Relaxed structures from a DFT study of a vacancy of S in free-standing monolayer 1T-PtS2

They can include metastable forms and reference structures, such as a clean host or a free molecule. Learned potentials proposed many of the starting structures, and made any amorphous part.

A slab (Pt25S49, charge +2), relaxed in r2SCAN+rVV10:
74
Lattice="17.6178 0 0 -8.8089 15.2574 0 0 0 18" pbc="T T F"
S 7.037 4.057 7.749
S 10.581 4.056 7.749
S 5.269 7.119 7.749
S 8.808 7.121 7.739
S 12.348 7.119 7.749
S 7.04 10.188 7.75
S 10.577 10.187 7.748
S 1.751 1.022 7.77
S 5.274 1.012 7.758
S 8.809 1.01 7.761
S 12.343 1.012 7.761
S 15.866 1.023 7.773
S -0.002 4.057 7.771
S 3.492 4.051 7.799
S 14.125 4.051 7.8
S -1.752 7.115 7.759
S 1.751 7.114 7.759
S -3.517 10.176 7.761
S 0 10.173 7.775
S 3.517 10.177 7.762
S -5.286 13.236 7.759
S -1.761 13.223 7.775
S 1.761 13.223 7.776
S 5.285 13.237 7.761
S 8.808 13.26 7.8
Pt 0 0.007 8.983
Pt 3.521 0.002 9.011
Pt 7.044 0.002 9.009
Pt 10.573 0.002 9.011
Pt 14.096 0.002 9.015
Pt -1.757 3.048 8.983
Pt 1.755 3.048 8.979
Pt 8.809 3.05 8.997
Pt 5.274 3.059 8.998
Pt 12.344 3.059 9
Pt -0.001 6.101 9.012
Pt 3.523 6.09 8.998
Pt 7.043 6.102 8.982
Pt 10.574 6.102 8.982
Pt 14.094 6.09 8.998
Pt -5.284 9.156 8.996
Pt -1.762 9.153 9.01
Pt 1.761 9.152 9.01
Pt 5.283 9.157 8.998
Pt 8.809 9.159 8.982
Pt -3.526 12.208 9.009
Pt 0 12.207 9.02
Pt 3.525 12.209 9.011
Pt 7.058 12.214 9
Pt 10.559 12.214 8.998
S 7.033 2.052 10.234
S 10.583 2.052 10.236
S 8.809 5.096 10.228
S -3.532 8.118 10.235
S 3.531 8.118 10.235
S 7.055 8.134 10.228
S 10.563 8.134 10.228
S -5.307 11.193 10.234
S 5.306 11.193 10.236
S 3.482 2.036 10.253
S 14.134 2.036 10.257
S 1.741 5.05 10.253
S -1.743 5.051 10.255
S 5.293 5.091 10.255
S 12.324 5.091 10.255
S -0.001 8.132 10.259
S -1.771 11.185 10.257
S 1.769 11.184 10.258
S 8.809 11.181 10.255
S -3.529 14.244 10.258
S 3.528 14.244 10.261
S -7.067 14.276 10.255
S -0.001 14.251 10.257
S 7.068 14.276 10.257

A slab (Pt25S49, charge +2, net moment 2 μB), relaxed in r2SCAN+rVV10:
74
Lattice="17.6178 0 0 -8.8089 15.2574 0 0 0 18" pbc="T T F"
S 1.751 1.022 7.749
S 5.286 1.017 7.742
S 15.857 1.024 7.729
S -0.007 4.065 7.73
S -5.285 13.221 7.743
S 8.808 1.01 7.781
S 12.331 1.018 7.757
S 3.511 4.063 7.76
S 7.046 4.063 7.768
S 10.574 4.062 7.771
S 14.11 4.06 7.772
S -1.764 7.123 7.755
S 1.759 7.122 7.751
S 5.277 7.124 7.77
S 8.808 7.121 7.768
S 12.34 7.121 7.771
S -3.518 10.177 7.784
S -0.001 10.174 7.792
S 3.519 10.174 7.781
S 7.04 10.179 7.771
S 10.575 10.176 7.768
S -1.76 13.222 7.787
S 1.76 13.224 7.794
S 5.283 13.225 7.755
S 8.808 13.238 7.764
Pt -0.007 0.036 8.931
Pt -1.731 3.034 8.942
Pt 1.726 3.039 8.925
Pt 3.525 -0.001 8.977
Pt 7.035 0.007 9.023
Pt 10.579 0.008 9.025
Pt 14.096 0.004 8.993
Pt 8.809 3.049 9.017
Pt 5.267 3.056 8.993
Pt 12.351 3.058 9.002
Pt -0.002 6.102 8.989
Pt 3.517 6.085 8.997
Pt 7.043 6.102 9.01
Pt 10.573 6.101 9.014
Pt 14.098 6.084 9.001
Pt -1.764 9.144 9.023
Pt 1.761 9.142 9.03
Pt -5.283 9.156 9.017
Pt 5.286 9.155 9.018
Pt 8.807 9.158 9.011
Pt -3.535 12.213 9.021
Pt -0.002 12.208 9.048
Pt 3.534 12.212 9.03
Pt 7.062 12.22 8.999
Pt 10.557 12.22 8.995
S 3.466 2.034 10.224
S 14.152 2.035 10.233
S 7.023 2.051 10.249
S -1.732 5.038 10.233
S 1.733 5.036 10.228
S 10.567 8.138 10.249
S -5.312 11.203 10.25
S -7.074 14.29 10.226
S 7.076 14.291 10.23
S 10.593 2.053 10.255
S 5.276 5.08 10.253
S 8.807 5.089 10.252
S 12.339 5.083 10.263
S -3.528 8.11 10.255
S -0.001 8.119 10.268
S 3.528 8.108 10.255
S 7.052 8.134 10.257
S -1.778 11.182 10.271
S 1.774 11.181 10.254
S 5.313 11.2 10.257
S 8.81 11.199 10.257
S -3.54 14.25 10.262
S -0.003 14.259 10.268
S 3.539 14.251 10.269

A slab (Pt25S49), relaxed in r2SCAN+rVV10:
74
Lattice="17.6178 0 0 -8.8089 15.2574 0 0 0 18" pbc="T T F"
S 1.748 1.026 7.707
S 15.869 1.026 7.708
S -0.001 4.053 7.708
S 5.283 1.025 7.751
S 8.809 1.027 7.774
S 12.334 1.025 7.752
S 3.513 4.064 7.769
S 7.047 4.071 7.798
S 10.57 4.071 7.799
S 14.104 4.064 7.771
S -1.768 7.115 7.753
S 1.766 7.115 7.752
S 5.286 7.12 7.798
S 8.809 7.121 7.815
S 12.331 7.12 7.799
S -3.532 10.167 7.775
S -0.001 10.17 7.763
S 3.531 10.168 7.775
S 7.048 10.172 7.799
S 10.569 10.172 7.799
S -5.293 13.222 7.752
S -1.764 13.225 7.763
S 1.764 13.225 7.763
S 5.292 13.222 7.753
S 8.808 13.235 7.771
Pt 0 0.075 8.929
Pt -1.698 3.015 8.93
Pt 1.698 3.015 8.929
Pt 3.508 0.009 8.973
Pt 7.04 0.004 9.005
Pt 10.576 0.004 9.006
Pt 14.109 0.01 8.974
Pt 5.254 3.049 9.015
Pt 8.808 3.05 9.038
Pt 12.363 3.049 9.016
Pt -3.506 6.078 9.017
Pt -0.001 6.086 8.974
Pt 3.505 6.078 9.015
Pt -1.762 9.148 9.007
Pt 1.761 9.148 9.006
Pt -5.284 9.156 9.039
Pt 5.283 9.157 9.038
Pt -7.06 12.235 9.016
Pt -3.53 12.21 9.006
Pt 0 12.207 9.006
Pt 3.529 12.211 9.007
Pt 7.059 12.235 9.016
Pt 7.04 6.1 9.05
Pt 10.576 6.1 9.051
Pt 8.808 9.163 9.051
S 3.45 2.026 10.227
S 14.166 2.026 10.228
S -1.718 5.028 10.228
S 1.717 5.028 10.227
S 0 8.118 10.24
S -1.765 11.188 10.25
S 1.764 11.188 10.25
S -0.001 14.244 10.249
S -7.076 14.309 10.228
S -3.541 14.251 10.239
S 3.54 14.251 10.24
S 7.075 14.309 10.228
S 7.025 2.032 10.259
S 10.592 2.033 10.259
S 5.262 5.073 10.276
S 8.808 5.081 10.292
S 12.354 5.073 10.278
S -3.511 8.12 10.26
S 3.51 8.12 10.26
S 7.042 8.14 10.292
S 10.574 8.141 10.293
S -5.294 11.21 10.26
S 5.294 11.21 10.26
S 8.808 11.216 10.278

A slab (Pt25S49, charge +1, net moment 1 μB), relaxed in r2SCAN+rVV10:
74
Lattice="17.6178 0 0 -8.8089 15.2574 0 0 0 18" pbc="T T F"
S 1.748 1.024 7.737
S 15.867 1.025 7.742
S -0.003 4.055 7.739
S 5.279 1.018 7.751
S 8.809 1.018 7.763
S 12.34 1.017 7.755
S 3.498 4.055 7.783
S 7.041 4.064 7.77
S 10.577 4.064 7.771
S 14.119 4.055 7.787
S -1.759 7.115 7.753
S 1.758 7.115 7.753
S 5.277 7.119 7.771
S 8.809 7.121 7.771
S 12.34 7.118 7.77
S -3.524 10.172 7.764
S 0 10.171 7.766
S 3.524 10.172 7.765
S 7.045 10.181 7.771
S 10.572 10.181 7.77
S -5.289 13.229 7.752
S -1.762 13.224 7.765
S 1.762 13.224 7.767
S 5.288 13.231 7.755
S 8.808 13.252 7.784
Pt 0 0.04 8.961
Pt 3.515 0.005 8.989
Pt 7.043 0.003 9.003
Pt 10.574 0.002 9.006
Pt 14.102 0.006 8.995
Pt -1.731 3.034 8.961
Pt 1.727 3.032 8.957
Pt 8.809 3.05 9.013
Pt 5.264 3.053 9.002
Pt 12.353 3.053 9.005
Pt -3.515 6.085 9.004
Pt -0.001 6.094 8.992
Pt 3.514 6.085 9.004
Pt 7.043 6.101 9.013
Pt 10.575 6.101 9.013
Pt -5.284 9.156 9.013
Pt -1.762 9.151 9.005
Pt 1.761 9.15 9.005
Pt 5.283 9.156 9.014
Pt 8.809 9.16 9.014
Pt -7.059 12.225 9.003
Pt -3.528 12.209 9.004
Pt 0 12.207 9.01
Pt 3.527 12.209 9.006
Pt 7.058 12.225 9.005
S 3.469 2.03 10.239
S 7.029 2.043 10.242
S 10.587 2.043 10.244
S 14.147 2.031 10.245
S -1.731 5.043 10.243
S 1.73 5.041 10.241
S -3.522 8.119 10.243
S 0 8.125 10.246
S 3.521 8.119 10.243
S -5.302 11.201 10.242
S -1.768 11.187 10.25
S 5.301 11.201 10.244
S -3.535 14.248 10.244
S -0.001 14.247 10.25
S 3.533 14.247 10.248
S -7.07 14.291 10.241
S 7.07 14.29 10.244
S 5.279 5.082 10.262
S 8.809 5.088 10.256
S 12.339 5.083 10.263
S 7.049 8.137 10.257
S 10.569 8.137 10.256
S 1.767 11.186 10.251
S 8.809 11.197 10.262

A slab (Pt25S49, charge +2), relaxed in HSE06:
74
Lattice="17.6268 0 0 -8.8134 15.2653 0 0 0 18" pbc="T T F"
S 1.756 1.021 7.786
S 5.284 1.011 7.783
S 8.813 1.008 7.789
S 12.342 1.01 7.783
S 15.87 1.022 7.787
S -0.001 4.064 7.787
S 3.503 4.057 7.813
S 7.046 4.06 7.768
S 10.582 4.06 7.768
S 14.124 4.058 7.814
S -1.755 7.125 7.783
S 1.755 7.124 7.782
S 5.276 7.125 7.768
S 8.813 7.124 7.751
S 12.35 7.125 7.767
S -3.517 10.182 7.789
S 0 10.18 7.807
S 3.517 10.182 7.789
S 7.044 10.187 7.768
S 10.583 10.187 7.768
S -5.284 13.237 7.783
S -1.76 13.228 7.807
S 1.76 13.228 7.808
S 5.283 13.236 7.783
S 8.814 13.257 7.813
Pt 3.526 0 9.01
Pt 7.05 0.001 9.019
Pt 10.577 0.001 9.019
Pt 14.1 -0.001 9.011
Pt 1.776 3.061 8.965
Pt 5.289 3.061 8.997
Pt 8.814 3.052 8.999
Pt 12.338 3.061 8.997
Pt 15.85 3.061 8.967
Pt 0 6.107 9.01
Pt 3.533 6.103 8.997
Pt 7.053 6.107 8.982
Pt 10.574 6.107 8.982
Pt 14.094 6.103 8.997
Pt -5.287 9.16 8.999
Pt -1.763 9.158 9.019
Pt 1.763 9.158 9.019
Pt 5.287 9.16 8.999
Pt 8.813 9.157 8.982
Pt -3.526 12.213 9.019
Pt 0 12.212 9.033
Pt 3.526 12.212 9.019
Pt 7.057 12.208 8.998
Pt 10.57 12.208 8.997
Pt 8.813 15.25 8.967
S 3.49 2.044 10.221
S 14.137 2.044 10.222
S 7.04 2.055 10.22
S 10.587 2.055 10.22
S -1.753 5.054 10.221
S 1.752 5.053 10.221
S 5.302 5.097 10.232
S 8.814 5.1 10.208
S 12.325 5.097 10.231
S -3.537 8.122 10.22
S 0 8.132 10.244
S 3.537 8.122 10.219
S 7.061 8.136 10.209
S 10.566 8.136 10.208
S -5.311 11.194 10.22
S -1.772 11.189 10.249
S 1.772 11.189 10.249
S 5.311 11.194 10.22
S 8.814 11.178 10.232
S -7.076 14.274 10.221
S -3.534 14.253 10.244
S 0 14.258 10.249
S 3.533 14.252 10.244
S 7.076 14.274 10.222

A slab (Pt25S49, charge +1, net moment 1 μB), relaxed in HSE06:
74
Lattice="17.6268 0 0 -8.8134 15.2653 0 0 0 18" pbc="T T F"
S 1.755 1.02 7.755
S 5.285 1.015 7.78
S 8.813 1.015 7.792
S 12.342 1.015 7.778
S 15.873 1.02 7.754
S 0 4.059 7.755
S 3.502 4.055 7.806
S 7.045 4.063 7.796
S 10.581 4.063 7.794
S 14.125 4.055 7.802
S -1.76 7.119 7.778
S 1.761 7.119 7.779
S 5.28 7.119 7.796
S 8.813 7.121 7.794
S 12.345 7.12 7.793
S -3.525 10.175 7.791
S 0 10.175 7.796
S 3.525 10.175 7.792
S 7.048 10.181 7.794
S 10.578 10.182 7.794
S -5.289 13.231 7.778
S -1.763 13.228 7.796
S 1.763 13.228 7.796
S 5.289 13.231 7.778
S 8.813 13.255 7.803
Pt 0.001 0.026 8.953
Pt 3.518 0.002 8.994
Pt 7.047 0 9.013
Pt 10.58 0 9.012
Pt 14.11 0.003 8.992
Pt -1.738 3.037 8.952
Pt 1.737 3.036 8.956
Pt 8.813 3.049 9.018
Pt 5.272 3.052 9.009
Pt 12.355 3.052 9.006
Pt 0 6.095 8.993
Pt 3.518 6.09 9.009
Pt 7.048 6.102 9.018
Pt 10.578 6.102 9.017
Pt 14.108 6.09 9.006
Pt -5.287 9.158 9.017
Pt -1.763 9.153 9.012
Pt 1.763 9.153 9.013
Pt 5.286 9.158 9.019
Pt 8.813 9.16 9.017
Pt -3.529 12.212 9.012
Pt 0 12.21 9.019
Pt 3.529 12.213 9.012
Pt 7.06 12.223 9.007
Pt 10.567 12.223 9.006
S 3.472 2.031 10.22
S 7.034 2.042 10.229
S 10.593 2.043 10.228
S 14.154 2.032 10.217
S -1.736 5.042 10.218
S 1.735 5.041 10.22
S 5.283 5.084 10.246
S 8.814 5.089 10.24
S 12.344 5.084 10.243
S -3.525 8.12 10.227
S 0 8.124 10.232
S 3.525 8.12 10.23
S 7.053 8.138 10.24
S 10.573 8.138 10.239
S -5.305 11.202 10.228
S -1.768 11.189 10.238
S 1.769 11.189 10.239
S 5.305 11.203 10.228
S 8.813 11.198 10.244
S -7.076 14.291 10.218
S -3.539 14.253 10.232
S 0 14.252 10.238
S 3.539 14.254 10.231
S 7.076 14.292 10.218

A slab (Pt25S49), relaxed in HSE06:
74
Lattice="17.6268 0 0 -8.8134 15.2653 0 0 0 18" pbc="T T F"
S 1.752 1.024 7.722
S 15.875 1.024 7.723
S 0 4.058 7.722
S 5.288 1.026 7.775
S 8.814 1.027 7.799
S 12.339 1.026 7.775
S 3.513 4.064 7.793
S 7.05 4.073 7.824
S 10.578 4.073 7.824
S 14.115 4.063 7.793
S -1.77 7.12 7.774
S 1.769 7.12 7.775
S 5.289 7.122 7.825
S 8.813 7.124 7.842
S 12.338 7.122 7.824
S -3.534 10.172 7.798
S 0 10.175 7.787
S 3.534 10.172 7.799
S 7.053 10.177 7.824
S 10.573 10.177 7.824
S -5.295 13.226 7.774
S -1.765 13.231 7.787
S 1.765 13.231 7.787
S 5.295 13.226 7.775
S 8.813 13.245 7.792
Pt 0 0.071 8.928
Pt -1.702 3.018 8.928
Pt 1.701 3.017 8.928
Pt 3.51 0.009 8.973
Pt 7.045 0.003 9.009
Pt 10.582 0.003 9.01
Pt 14.117 0.009 8.974
Pt 5.259 3.049 9.02
Pt 12.368 3.049 9.02
Pt 8.814 3.051 9.042
Pt -3.507 6.083 9.02
Pt 0 6.088 8.973
Pt 3.507 6.083 9.02
Pt -5.286 9.161 9.042
Pt -1.762 9.152 9.009
Pt 1.762 9.152 9.01
Pt 5.286 9.161 9.043
Pt -7.062 12.24 9.02
Pt -3.531 12.216 9.009
Pt 0 12.212 9.009
Pt 3.531 12.216 9.01
Pt 7.062 12.24 9.02
Pt 7.044 6.103 9.057
Pt 10.583 6.103 9.057
Pt 8.813 9.167 9.057
S 3.454 2.025 10.207
S 7.029 2.033 10.243
S 10.598 2.033 10.243
S 14.174 2.026 10.208
S -1.718 5.031 10.208
S 1.717 5.031 10.208
S -3.512 8.124 10.242
S 0 8.119 10.22
S 3.512 8.124 10.243
S -5.297 11.215 10.242
S -1.765 11.194 10.232
S 1.765 11.193 10.232
S 5.297 11.215 10.243
S -7.078 14.316 10.208
S -3.544 14.259 10.221
S 0 14.25 10.232
S 3.544 14.259 10.221
S 7.078 14.315 10.208
S 5.265 5.075 10.262
S 8.814 5.083 10.277
S 12.362 5.075 10.261
S 7.046 8.144 10.278
S 10.581 8.144 10.277
S 8.814 11.222 10.261

A slab (Pt25S49, charge -1, net moment 1 μB), relaxed in r2SCAN+rVV10:
74
Lattice="17.6178 0 0 -8.8089 15.2574 0 0 0 18" pbc="T T F"
S 13.986 4.139 7.694
S 8.813 13.1 7.695
S 1.749 1.033 7.758
S 5.286 1.032 7.771
S 8.81 1.036 7.784
S 12.341 1.035 7.762
S 15.903 1.048 7.763
S 0.004 4.055 7.758
S 3.543 4.084 7.776
S 7.046 4.074 7.814
S 10.545 4.077 7.799
S -1.768 7.123 7.756
S 1.771 7.119 7.771
S 5.285 7.122 7.814
S 8.795 7.116 7.816
S 12.31 7.13 7.787
S -3.535 10.169 7.773
S 0.005 10.176 7.761
S 3.536 10.169 7.783
S 7.038 10.152 7.799
S 10.565 10.153 7.787
S -5.289 13.222 7.757
S -1.759 13.232 7.761
S 1.771 13.233 7.762
S 5.301 13.228 7.762
Pt 3.514 0.004 8.993
Pt 7.045 0.006 9.016
Pt 10.583 0.01 9.01
Pt 14.123 0.021 8.986
Pt 0.025 0.052 8.966
Pt 1.717 3.029 8.968
Pt -1.707 3.052 8.966
Pt 5.259 3.05 9.038
Pt 12.35 3.063 9.011
Pt -0.005 6.097 8.993
Pt 3.505 6.086 9.038
Pt 10.567 6.105 9.049
Pt 14.093 6.101 9.006
Pt -5.286 9.158 9.037
Pt -1.761 9.156 9.006
Pt 1.762 9.156 9.015
Pt 8.804 9.157 9.049
Pt -3.525 12.212 9.006
Pt 0.005 12.213 9.004
Pt 3.535 12.218 9.01
Pt 7.062 12.221 9.011
Pt 10.565 12.212 9.006
Pt 8.805 3.052 9.054
Pt 7.036 6.101 9.066
Pt 5.28 9.157 9.054
S 14.152 2.055 10.217
S -1.751 5.06 10.221
S -0.004 8.14 10.25
S -1.758 11.195 10.249
S -7.067 14.268 10.221
S 3.541 14.255 10.244
S 7.09 14.286 10.217
S 3.466 2.021 10.251
S 7.027 2.024 10.283
S 10.59 2.029 10.275
S 1.718 5.048 10.251
S 5.262 5.077 10.299
S 8.807 5.084 10.306
S 12.346 5.088 10.269
S -3.505 8.135 10.268
S 3.5 8.132 10.283
S 7.04 8.143 10.305
S 10.576 8.145 10.292
S -5.281 11.212 10.269
S 1.764 11.199 10.253
S 5.287 11.215 10.275
S 8.813 11.206 10.268
S -3.527 14.241 10.25
S 0.006 14.244 10.253

A slab (Pt25S49, charge -1, net moment 3 μB), relaxed in r2SCAN+rVV10:
74
Lattice="17.6178 0 0 -8.8089 15.2574 0 0 0 18" pbc="T T F"
S 3.648 4.142 7.709
S 13.963 4.142 7.711
S 8.805 13.076 7.71
S 1.722 1.036 7.84
S 5.276 1.022 7.786
S 8.806 1.026 7.789
S 12.335 1.022 7.787
S 15.887 1.038 7.843
S -0.005 4.03 7.841
S 7.06 4.073 7.793
S 10.552 4.073 7.793
S -1.768 7.112 7.787
S 1.762 7.111 7.787
S 5.296 7.129 7.793
S 8.806 7.119 7.796
S 12.316 7.13 7.793
S -3.535 10.166 7.789
S -0.002 10.168 7.778
S 3.531 10.165 7.79
S 7.042 10.154 7.793
S 10.571 10.154 7.793
S -5.298 13.224 7.786
S -1.767 13.223 7.778
S 1.762 13.223 7.778
S 5.291 13.224 7.788
Pt -0.004 0.01 9.04
Pt 3.509 0.005 9.031
Pt 7.04 0 9.025
Pt 10.571 0 9.027
Pt 14.101 0.005 9.034
Pt -1.76 3.048 9.039
Pt 1.751 3.048 9.034
Pt 8.806 3.048 9.047
Pt 5.281 3.058 9.024
Pt 12.329 3.058 9.026
Pt -0.003 6.092 9.033
Pt 3.528 6.097 9.025
Pt 7.047 6.102 9.042
Pt 10.566 6.103 9.042
Pt 14.084 6.099 9.026
Pt 1.759 9.15 9.027
Pt -5.286 9.155 9.047
Pt -1.763 9.151 9.027
Pt 5.282 9.154 9.048
Pt 8.807 9.151 9.042
Pt -3.53 12.208 9.026
Pt -0.002 12.205 9.021
Pt 3.524 12.207 9.028
Pt 7.051 12.201 9.026
Pt 10.56 12.202 9.026
S 3.502 2.045 10.259
S 7.032 2.023 10.285
S 10.579 2.023 10.286
S 14.106 2.045 10.263
S -1.767 5.067 10.262
S 1.76 5.065 10.26
S 5.285 5.085 10.28
S 8.806 5.082 10.291
S 12.327 5.086 10.282
S -3.512 8.132 10.286
S -0.002 8.144 10.273
S 3.507 8.13 10.286
S 7.043 8.136 10.291
S 10.57 8.137 10.291
S -5.286 11.203 10.285
S -1.763 11.19 10.267
S 1.757 11.189 10.268
S 5.281 11.202 10.286
S 8.806 11.185 10.282
S -7.069 14.248 10.261
S -3.522 14.237 10.271
S -0.004 14.237 10.267
S 3.515 14.236 10.273
S 7.062 14.247 10.263

A slab (Pt25S49, charge -1, net moment 1 μB), relaxed in HSE06:
74
Lattice="17.6268 0 0 -8.8134 15.2653 0 0 0 18" pbc="T T F"
S 13.985 4.141 7.716
S 8.816 13.095 7.715
S 1.75 1.032 7.791
S 5.291 1.031 7.792
S 8.816 1.034 7.803
S 12.346 1.032 7.787
S 15.906 1.043 7.795
S 0.006 4.054 7.791
S 3.575 4.1 7.777
S 7.056 4.076 7.831
S 10.552 4.078 7.82
S -1.77 7.124 7.779
S 1.775 7.121 7.792
S 5.295 7.127 7.83
S 8.803 7.118 7.834
S 12.316 7.133 7.809
S -3.536 10.171 7.792
S 0.006 10.177 7.78
S 3.54 10.172 7.803
S 7.044 10.154 7.819
S 10.573 10.153 7.809
S -5.292 13.224 7.779
S -1.76 13.236 7.78
S 1.773 13.236 7.782
S 5.304 13.23 7.787
Pt 0.023 0.029 8.974
Pt 3.518 0.002 8.997
Pt 7.05 0.002 9.015
Pt 10.587 0.006 9.012
Pt 14.127 0.016 8.995
Pt 1.736 3.038 8.977
Pt -1.726 3.059 8.974
Pt 5.273 3.052 9.034
Pt 12.348 3.062 9.015
Pt -0.003 6.099 8.998
Pt 3.517 6.094 9.034
Pt 10.572 6.106 9.049
Pt 14.097 6.106 9.008
Pt -5.287 9.16 9.038
Pt -1.761 9.159 9.006
Pt 1.764 9.158 9.015
Pt 8.811 9.157 9.049
Pt -3.525 12.215 9.006
Pt 0.005 12.216 9.003
Pt 3.535 12.22 9.012
Pt 7.063 12.216 9.014
Pt 10.573 12.209 9.007
Pt 8.812 3.051 9.054
Pt 7.045 6.103 9.063
Pt 5.285 9.16 9.053
S 3.485 2.025 10.229
S 14.145 2.052 10.205
S -1.757 5.071 10.205
S 1.733 5.059 10.229
S -3.506 8.141 10.25
S -0.003 8.144 10.23
S -5.279 11.212 10.249
S -1.757 11.199 10.228
S 1.764 11.201 10.232
S -3.525 14.245 10.23
S 0.006 14.246 10.232
S -7.064 14.262 10.204
S 3.539 14.256 10.227
S 7.086 14.277 10.205
S 7.036 2.021 10.263
S 10.592 2.025 10.258
S 5.272 5.08 10.275
S 8.813 5.084 10.285
S 12.349 5.089 10.251
S 3.505 8.137 10.263
S 7.046 8.144 10.285
S 10.582 8.146 10.273
S 5.286 11.214 10.258
S 8.819 11.204 10.251

A slab (Pt25S49, charge -1, net moment 3 μB), relaxed in HSE06:
74
Lattice="17.6268 0 0 -8.8134 15.2653 0 0 0 18" pbc="T T F"
S 3.658 4.148 7.726
S 13.968 4.148 7.727
S 8.813 13.076 7.726
S 5.284 1.026 7.804
S 8.813 1.03 7.806
S 12.342 1.026 7.805
S 7.069 4.079 7.813
S 10.557 4.079 7.813
S -1.768 7.118 7.805
S 1.767 7.118 7.805
S 5.304 7.137 7.814
S 8.813 7.124 7.817
S 12.322 7.137 7.814
S -3.536 10.171 7.806
S 0 10.174 7.793
S 3.535 10.171 7.807
S 7.048 10.156 7.814
S 10.578 10.157 7.814
S -5.297 13.23 7.805
S -1.766 13.232 7.793
S 1.766 13.232 7.793
S 5.296 13.229 7.805
S 1.731 1.036 7.859
S 15.894 1.036 7.859
S -0.001 4.036 7.859
Pt 3.516 0.005 9.03
Pt 7.047 0.001 9.023
Pt 10.578 0.001 9.023
Pt 14.109 0.005 9.031
Pt 1.767 3.057 9.029
Pt 5.294 3.063 9.023
Pt 8.813 3.051 9.048
Pt 12.332 3.063 9.023
Pt 15.859 3.057 9.03
Pt 0 6.097 9.031
Pt 3.536 6.107 9.023
Pt 7.054 6.109 9.043
Pt 10.572 6.109 9.043
Pt 14.09 6.107 9.024
Pt -5.287 9.161 9.048
Pt -1.762 9.157 9.023
Pt 1.762 9.157 9.024
Pt 5.286 9.161 9.049
Pt 8.813 9.155 9.044
Pt -3.528 12.215 9.023
Pt 0 12.213 9.015
Pt 3.527 12.215 9.024
Pt 7.055 12.203 9.024
Pt 10.571 12.203 9.023
Pt 8.813 15.26 9.03
S 3.518 2.048 10.236
S 14.108 2.048 10.237
S -1.77 5.077 10.237
S 1.769 5.077 10.236
S 0 8.151 10.249
S -1.76 11.197 10.243
S 1.759 11.197 10.243
S -7.065 14.248 10.236
S -3.518 14.244 10.249
S -0.001 14.244 10.243
S 3.517 14.244 10.249
S 7.064 14.248 10.237
S 7.042 2.024 10.265
S 10.584 2.024 10.265
S 5.291 5.091 10.26
S 8.813 5.087 10.273
S 12.335 5.091 10.26
S -3.511 8.141 10.265
S 3.51 8.141 10.265
S 7.049 8.143 10.274
S 10.577 8.143 10.274
S -5.282 11.208 10.265
S 5.281 11.208 10.266
S 8.813 11.191 10.26

A slab (Pt25S49, charge -1, net moment 1 μB), relaxed in HSE06:
74
Lattice="17.6268 0 0 -8.8134 15.2653 0 0 0 18" pbc="T T F"
S 3.643 4.137 7.717
S 13.983 4.137 7.716
S 1.744 1.022 7.795
S 5.291 1.025 7.781
S 8.813 1.031 7.794
S 12.335 1.025 7.781
S 15.882 1.022 7.794
S 0 4.023 7.798
S 7.069 4.086 7.809
S 10.557 4.086 7.809
S -1.771 7.112 7.788
S 1.771 7.112 7.788
S 5.305 7.142 7.819
S 8.813 7.137 7.832
S 12.321 7.142 7.819
S -3.537 10.169 7.804
S 0 10.167 7.783
S 3.537 10.169 7.804
S 7.052 10.171 7.83
S 10.575 10.171 7.83
S -5.297 13.223 7.794
S -1.766 13.227 7.782
S 1.766 13.227 7.782
S 5.297 13.222 7.793
S 8.813 13.174 7.777
Pt 0 0.031 8.979
Pt 3.52 0.007 9
Pt 7.049 0 9.008
Pt 10.578 0 9.008
Pt 14.106 0.007 9
Pt 1.75 3.02 8.977
Pt 15.877 3.02 8.976
Pt 5.29 3.059 9.009
Pt 8.813 3.053 9.039
Pt 12.337 3.059 9.008
Pt 0 6.078 8.997
Pt 3.528 6.095 9.015
Pt 7.052 6.111 9.048
Pt 10.574 6.111 9.048
Pt 14.098 6.095 9.014
Pt -1.761 9.148 9.013
Pt 1.761 9.148 9.013
Pt -7.057 12.227 9.035
Pt -3.527 12.213 9.016
Pt 0 12.208 9.005
Pt 3.527 12.213 9.016
Pt 7.057 12.227 9.035
Pt -5.286 9.163 9.053
Pt 5.286 9.163 9.053
Pt 8.813 9.167 9.061
S 3.507 2.041 10.207
S 14.12 2.041 10.207
S -1.756 5.045 10.206
S 1.755 5.045 10.206
S 0 8.128 10.229
S -1.758 11.192 10.234
S 1.758 11.192 10.234
S -3.522 14.25 10.233
S 0 14.242 10.23
S 3.522 14.25 10.232
S -7.062 14.288 10.231
S 7.061 14.288 10.231
S 7.041 2.021 10.251
S 10.586 2.021 10.251
S 5.283 5.081 10.251
S 8.813 5.083 10.273
S 12.343 5.081 10.251
S -3.508 8.134 10.258
S 3.508 8.134 10.258
S 7.047 8.145 10.284
S 10.58 8.145 10.284
S -5.283 11.215 10.263
S 5.283 11.215 10.263
S 8.813 11.213 10.274
